Relaxed structures: C2/c Nb2O5(111) on P2/c InTaO4(010)

1 cell of Nb2O5(111) on 2 of InTaO4(010), with [1-10] along [101]; the film is strained by +2.4% and −3.1% in the plane and +0.0% along its normal. The learned potential PET-MAD placed the film on the substrate, for up to three pairs of terminations. DFT then relaxed up to 6 Å on each side of the interface, with the rest of the substrate held and the rest of the film rigid, and the same atoms of each slab alone.

The interface (16 In, 24 Nb, 124 O and 16 Ta atoms), relaxed in r2SCAN+rVV10:
180
Lattice="-4.7176 5.1607 0 -4.957 -5.1607 0 0 0 56" pbc="T T F"
O -3.653 -2.883 6.835
O -6.085 0.309 6.835
O -1.248 0.31 6.835
O -3.533 2.278 6.835
In -4.87 -1.286 7.372
In -4.75 3.875 7.372
Ta -7.229 1.293 7.954
Ta -2.392 1.293 7.954
O -6.254 -2.307 8.473
O -8.32 -0.267 8.473
O -3.482 -0.267 8.473
O -6.134 2.853 8.473
O -3.53 -2.885 9.62
O -6.207 0.305 9.621
O -1.37 0.306 9.621
O -3.411 2.276 9.62
Ta -7.286 -1.29 10.067
Ta -2.449 -1.29 10.067
In -4.927 -3.871 10.873
In -4.808 1.29 10.873
O -6.051 -2.075 11.248
O -8.523 -0.507 11.247
O -3.686 -0.507 11.247
O -5.931 3.086 11.248
O -3.745 -3.091 12.602
O -5.989 0.511 12.602
O -1.152 0.511 12.602
O -3.626 2.07 12.602
In -4.867 -1.29 12.943
In -4.747 3.87 12.943
Ta -7.226 1.29 13.802
Ta -2.389 1.29 13.802
O -6.269 -2.255 14.215
O -8.303 -0.326 14.215
O -3.466 -0.326 14.215
O -6.149 2.906 14.215
O -3.526 -2.906 15.395
O -6.209 0.326 15.395
O -1.372 0.326 15.395
O -3.406 2.255 15.395
Ta -7.286 -1.29 15.807
Ta -2.449 -1.29 15.807
In -4.927 -3.87 16.667
In -4.807 1.29 16.667
O -6.049 -2.07 17.008
O -8.523 -0.511 17.008
O -3.685 -0.511 17.008
O -5.929 3.091 17.008
O -3.745 -3.091 18.383
O -5.989 0.511 18.383
O -1.152 0.511 18.383
O -3.626 2.07 18.383
In -4.867 -1.29 18.724
In -4.747 3.87 18.724
Ta -7.226 1.29 19.584
Ta -2.389 1.29 19.584
O -6.269 -2.255 19.996
O -8.303 -0.326 19.996
O -3.466 -0.326 19.996
O -6.149 2.906 19.996
O -3.526 -2.906 21.176
O -6.209 0.326 21.176
O -1.372 0.326 21.176
O -3.406 2.255 21.176
Ta -7.286 -1.29 21.589
Ta -2.449 -1.29 21.589
In -4.927 -3.87 22.448
In -4.807 1.29 22.448
O -6.049 -2.07 22.789
O -8.523 -0.511 22.789
O -3.685 -0.511 22.789
O -5.929 3.091 22.789
O -3.75 -3.116 24.174
O -5.997 0.505 24.163
O -1.151 0.511 24.16
O -3.63 2.088 24.152
In -4.858 -1.297 24.467
In -4.747 3.877 24.537
Ta -2.39 1.304 25.348
Ta -7.215 1.284 25.368
O -3.492 -0.302 25.728
O -6.228 2.928 25.742
O -6.205 -2.27 25.766
O -8.287 -0.329 25.829
O -1.45 0.33 26.941
O -3.384 2.33 26.907
O -3.575 -2.952 27.022
O -6.138 0.353 26.98
Ta -7.134 -1.305 27.388
Ta -2.598 -1.267 27.368
In -4.887 -4.15 28.151
In -4.803 1.538 28.204
O -5.975 3.213 28.407
O -3.876 -0.419 28.519
O -8.255 -0.521 28.601
O -6.098 -2.348 28.679
O -3.07 1.511 29.845
O -0.582 0.586 30.13
O -5.422 1.532 30.464
O -2.774 -1.543 30.586
Nb -6.627 -2.623 30.702
Nb -3.921 -0.065 30.713
O -5.56 -1.054 30.859
O -7.923 1.068 31.295
O -8.189 -1.605 31.424
Nb -9.341 -0.134 31.653
Nb -6.605 2.301 31.65
O -5.787 -3.418 32.192
O -3.369 0.374 32.398
O -1.125 -1.113 32.574
O -3.478 -2.169 33.211
O -5.957 1.43 33.31
O -8.757 0.303 33.659
O -6.276 -1.412 34.046
Nb -5.019 -2.88 34.074
Nb -2.521 -0.491 34.092
O -1.508 0.944 34.524
O -3.921 2.785 34.562
Nb -7.871 -0.898 34.912
O -4.12 0.077 35.03
Nb -5.359 1.514 35.038
O -1.686 -1.728 35.318
O -4.373 -2.902 35.756
O -6.93 0.716 35.887
O -9.209 -0.345 36.468
O -7.051 -1.885 36.606
O -4.781 2.101 37.043
O -2.319 0.267 37.338
Nb -8.308 1.321 37.435
Nb -5.758 3.978 37.367
O -2.532 -2.421 37.804
O -4.954 -0.58 37.865
Nb -3.89 0.839 38.233
O -5.165 -3.273 38.329
Nb -6.439 -1.819 38.3
O -7.423 0.059 38.624
O -5.152 4.045 39.062
O -2.992 2.503 39.194
O -5.27 1.442 39.775
O -3.113 -0.098 39.912
O -5.8 -1.273 40.349
O -3.338 -3.107 40.644
Nb -6.777 0.604 40.674
Nb -4.37 3.107 40.741
O -8.268 -0.634 41.11
O -5.972 -3.954 41.172
Nb -4.909 -2.535 41.539
Nb -2.501 -0.032 41.606
O -5.944 3.675 41.635
O -3.484 1.846 41.93
O -6.171 0.671 42.368
O -4.011 -0.871 42.5
O -6.289 -1.932 43.081
O -4.132 -3.472 43.218
O -1.862 0.514 43.655
Nb -2.876 2.435 44.011
O -4.113 3.889 44.016
Nb -5.39 -0.28 44.059
O -4.32 1.165 44.405
O -6.675 3.002 44.593
Nb -3.512 -3.369 44.883
Nb -0.991 -0.638 44.875
O -6.949 0.306 44.972
O -4.484 -1.539 45.196
O -7.17 -2.713 45.696
O -4.962 -4.221 45.836
O -2.301 -0.117 46.429
O -4.718 3.57 46.648
O -2.831 -2.84 46.991
O -5.15 0.46 47.191
Nb -3.816 -1 47.394
Nb -1.51 1.562 47.449
O -5.286 -2.247 47.78
Nb -6.515 1.251 48.1
Nb -4.304 3.796 48.337
O -2.91 2.312 48.391
O -0.633 0.225 48.566
O -7.638 -0.098 48.707
O -3.302 -0.738 49.005
O -5.57 2.506 49.163

The strained slab of C2/c Nb2O5(111) alone (24 Nb and 60 O atoms), relaxed in r2SCAN+rVV10:
84
Lattice="-4.7176 5.1607 0 -4.957 -5.1607 0 0 0 33.6" pbc="T T F"
O -2.703 1.441 7.133
O -4.966 4.699 7.291
O -5.603 -1.104 7.613
O -2.921 -1.427 7.731
O -5.348 1.668 7.926
Nb -3.973 0.155 7.954
Nb -6.723 -2.467 8.197
O -7.946 1.041 8.506
Nb -6.767 2.398 8.845
Nb -9.402 -0.208 8.9
O -8.079 -1.674 9.127
O -5.681 -3.525 9.315
O -3.552 0.385 9.646
O -1.256 -1.078 9.864
O -3.543 -2.151 10.456
O -6.05 1.506 10.594
O -8.737 0.337 11.098
O -6.27 -1.495 11.313
Nb -5.005 -2.989 11.402
Nb -2.559 -0.566 11.409
O -1.593 0.955 11.707
O -3.947 2.787 11.889
Nb -7.838 -0.923 12.222
O -4.155 0.054 12.288
Nb -5.387 1.514 12.278
O -1.69 -1.719 12.632
O -4.376 -2.894 13.07
O -6.933 0.724 13.201
O -9.212 -0.336 13.782
O -7.055 -1.877 13.92
O -4.785 2.11 14.357
O -2.322 0.276 14.651
Nb -8.311 1.329 14.749
Nb -5.761 3.987 14.681
O -2.535 -2.412 15.118
O -4.957 -0.571 15.179
Nb -3.894 0.848 15.546
O -5.168 -3.264 15.642
Nb -6.443 -1.81 15.614
O -7.426 0.067 15.938
O -5.155 4.054 16.376
O -2.995 2.511 16.507
O -5.274 1.451 17.088
O -3.116 -0.09 17.226
O -5.803 -1.264 17.663
O -3.341 -3.098 17.957
Nb -6.78 0.613 17.987
Nb -4.373 3.116 18.055
O -8.271 -0.626 18.424
O -5.976 -3.945 18.485
Nb -4.912 -2.526 18.853
Nb -2.505 -0.024 18.92
O -5.947 3.683 18.948
O -3.488 1.854 19.244
O -6.174 0.68 19.682
O -4.014 -0.863 19.814
O -6.293 -1.923 20.394
O -4.135 -3.464 20.532
O -1.865 0.523 20.969
Nb -2.88 2.443 21.325
O -4.116 3.897 21.33
Nb -5.394 -0.272 21.373
O -4.323 1.173 21.718
O -6.678 3.01 21.907
Nb -3.515 -3.361 22.197
Nb -0.994 -0.63 22.189
O -6.952 0.314 22.285
O -4.487 -1.531 22.509
O -7.174 -2.704 23.01
O -4.966 -4.213 23.15
O -2.304 -0.109 23.743
O -4.721 3.578 23.962
O -2.834 -2.832 24.305
O -5.154 0.469 24.505
Nb -3.82 -0.991 24.707
Nb -1.513 1.57 24.763
O -5.289 -2.238 25.094
Nb -6.518 1.26 25.414
O -2.914 2.32 25.705
Nb -4.307 3.804 25.651
O -0.636 0.233 25.88
O -7.641 -0.09 26.021
O -3.306 -0.729 26.319
O -5.573 2.515 26.477
